Relaxed point defects in Hg2GeSiAs4 (I-4)

Each is one defect in a periodic cell, named by the atoms that it adds and removes. Nearby atoms may have rearranged, and its site needn't be the most stable one. Unless it was free, the lattice is the bulk crystal's, which may come from another functional.

One Hg vacancy (As32Ge8Hg15Si8), relaxed in r2SCAN+rVV10:
63
Lattice="-11.8331 0 0 0 -11.8331 0 17.7496 17.7496 11.1529" pbc="T T T"
Ge -8.902 -8.919 0.047
Ge -2.931 -8.831 0.047
Hg -5.91 -5.915 0.004
Hg -5.923 -0.001 0.004
Hg -0.128 -6.084 0.193
Hg 0.128 0.167 0.193
As -7.58 -7.361 1.42
As -4.227 -4.469 1.421
As 1.665 -4.497 1.398
As -7.606 -1.447 1.421
As -1.665 -1.42 1.398
As -4.253 1.444 1.42
As -1.585 -7.606 1.715
As 1.585 1.69 1.715
Si -2.929 -5.95 2.765
Si 2.925 -5.946 2.811
Hg -5.917 -2.958 2.788
Hg 0 -2.958 2.758
Si -2.925 0.029 2.811
Si 2.929 0.033 2.765
Hg -5.917 2.958 2.819
As -1.269 1.374 3.861
As 1.269 4.543 3.861
As -1.514 -4.621 4.156
As 4.406 -4.648 4.155
As -4.406 -1.269 4.155
As 1.514 -1.295 4.156
As 4.378 1.293 4.179
As -4.378 4.623 4.179
Hg -2.791 2.83 5.384
Hg 2.791 3.086 5.384
Ge -0.044 0.028 5.529
Ge 0.044 5.889 5.529
Hg -2.959 -2.952 5.572
Ge 5.919 0.022 5.599
Ge 5.914 5.895 5.599
Hg 2.959 8.868 5.572
As 1.295 1.529 6.953
As 7.256 1.567 6.956
As 4.577 4.349 6.956
As 10.539 4.387 6.953
As 1.298 7.414 7.005
As 7.203 7.43 7.01
As 4.63 10.32 7.01
As 10.535 10.336 7.005
Si 11.833 2.958 8.338
Hg 8.872 5.87 8.35
Hg 2.961 11.879 8.35
Si 5.917 2.958 8.365
Hg 3.005 5.914 8.38
Si 5.917 8.875 8.391
Si 11.833 8.875 8.365
Hg 8.829 11.835 8.38
As 13.278 4.245 9.719
As 10.372 7.577 9.724
As 13.294 10.173 9.724
As 10.388 13.505 9.719
As 7.308 4.298 9.774
As 4.488 7.58 9.776
As 7.345 10.169 9.776
As 4.525 13.452 9.774
Ge 8.853 14.794 11.13
Ge 14.813 14.789 11.13

One interstitial H atom (As24Ge6HHg12Si6, charge +1), loosely relaxed in r2SCAN+rVV10:
49
Lattice="2.9583 -8.8748 -5.5764 2.9583 8.8748 -5.5764 8.8748 -2.9583 5.5764" pbc="T T T"
Hg 5.869 -2.878 -8.384
As 4.426 -4.643 -7.063
As 4.387 1.29 -7.111
As 7.452 -1.296 -7.021
Ge 5.823 -0.065 -5.704
Ge 5.897 -5.948 -5.624
Hg 8.815 -3.074 -5.624
Hg 3.001 -3.048 -5.565
Hg 3.034 2.888 -5.527
As 6.985 1.683 -4.37
As 10.578 -1.615 -4.307
As 4.59 -7.395 -4.155
As 7.166 -4.444 -4.169
As 13.099 -4.419 -4.237
As 4.587 -1.502 -4.165
As 4.583 4.483 -4.182
H 7.532 0.665 -3.362
Si 5.915 -2.951 -2.856
Si 11.831 -2.997 -2.874
Si 5.884 -8.867 -2.85
Hg 8.892 -5.86 -2.769
Hg 2.994 -5.807 -2.753
Hg 2.95 0.08 -2.802
Si 5.811 3.034 -2.805
Hg 9.372 -0.222 -2.529
As 7.399 -7.633 -1.498
As 1.489 -1.68 -1.496
As 7.399 -1.661 -1.501
As 7.373 4.251 -1.519
As 10.467 -10.175 -1.431
As 4.58 -4.256 -1.38
As 10.449 -4.267 -1.426
As 4.499 1.659 -1.418
As 10.49 1.742 -1.375
Ge 8.914 -8.9 -0.07
Ge 2.98 -2.971 -0.068
Ge 8.882 -2.984 -0.069
Ge 8.827 2.943 -0.061
Hg 6.119 -5.993 0.036
Hg 0.084 -0.06 -0.002
Hg 5.985 -0.044 -0.006
As 10.132 -7.375 1.404
As 4.21 -1.418 1.361
As 10.133 -1.448 1.375
As 7.563 1.466 1.41
As 7.577 -4.393 1.451
Si 8.885 -5.885 2.721
Si 8.873 0.01 2.728
Hg 5.886 -2.821 2.791

One interstitial H atom (As24Ge6HHg12Si6, charge -1), loosely relaxed in r2SCAN+rVV10:
49
Lattice="2.9583 -8.8748 -5.5764 2.9583 8.8748 -5.5764 8.8748 -2.9583 5.5764" pbc="T T T"
Hg 5.899 -2.882 -8.327
Hg 5.88 3.026 -8.286
As 4.427 -4.629 -6.982
As 7.504 -1.332 -6.973
As 4.415 1.285 -6.974
Hg 9.074 -3.109 -5.667
Ge 5.99 -0.019 -5.601
Hg 2.999 -8.842 -5.51
Ge 5.933 -5.902 -5.545
Hg 3.107 -2.897 -5.481
As 13.107 -4.386 -4.168
As 7.199 -4.326 -4.167
As 10.563 -1.509 -4.182
As 7.288 1.52 -4.238
As 4.548 4.484 -4.215
As 4.621 -7.369 -4.088
As 4.644 -1.372 -4.033
H 4.52 1.686 -4.028
Si 5.443 2.536 -3.225
Si 5.907 -8.867 -2.795
Hg 8.872 -5.815 -2.785
Si 5.918 -2.917 -2.788
Si 11.859 -2.931 -2.807
Hg 8.891 -0.004 -2.833
Hg 2.886 0.109 -2.5
Hg 8.738 5.859 -2.537
As 7.216 3.992 -1.597
As 7.4 -7.579 -1.458
As 10.345 1.73 -1.514
As 10.422 -10.168 -1.442
As 4.532 -4.234 -1.392
As 10.467 -4.239 -1.402
As 1.408 -1.711 -1.391
As 7.413 -1.666 -1.423
As 4.55 1.635 -1.214
Hg 11.771 0.1 -0.099
Ge 8.843 3.024 -0.087
Ge 8.913 -8.87 -0.036
Hg 6.084 -5.867 0.049
Ge 2.984 -2.956 -0.006
Ge 8.947 -2.938 0.002
Hg 6.063 -0.106 0.192
As 10.181 -7.328 1.392
As 10.22 -1.401 1.439
As 7.62 -4.344 1.493
As 4.244 -1.461 1.472
As 7.642 1.523 1.458
Si 8.872 -5.9 2.733
Si 8.899 0.023 2.769
